Relaxed crystal structures

InNb3O9 (P21), relaxed in HSE06:
{"group": "P2_1", "cell": {"a": 5.098, "b": 7.5, "c": 8.339, "beta": 91.14}, "sites": [["In", "2a", 0.031, 0, 0.4608], ["Nb", "2a", 0.0104, 0.19, 0.0036], ["Nb", "2a", 0.4727, 0.7518, 0.6924], ["Nb", "2a", 0.4866, 0.2407, 0.7035], ["O", "2a", 0.1139, 0.9674, 0.9793], ["O", "2a", 0.1654, 0.6523, 0.7846], ["O", "2a", 0.17, 0.2851, 0.8036], ["O", "2a", 0.2445, 0.285, 0.4802], ["O", "2a", 0.2712, 0.675, 0.4755], ["O", "2a", 0.3151, 0.2818, 0.1327], ["O", "2a", 0.318, 0.6653, 0.1243], ["O", "2a", 0.33, 0.982, 0.6557], ["O", "2a", 0.3763, 0.9796, 0.3204]]}

NbBO4 (F-43m), relaxed in HSE06:
{"group": "F-43m", "cell": {"a": 7.567}, "sites": [["Nb", "4a", 0, 0, 0], ["B", "4c", 0.25, 0.25, 0.25], ["O", "16e", 0.1389, 0.1389, 0.1389]]}
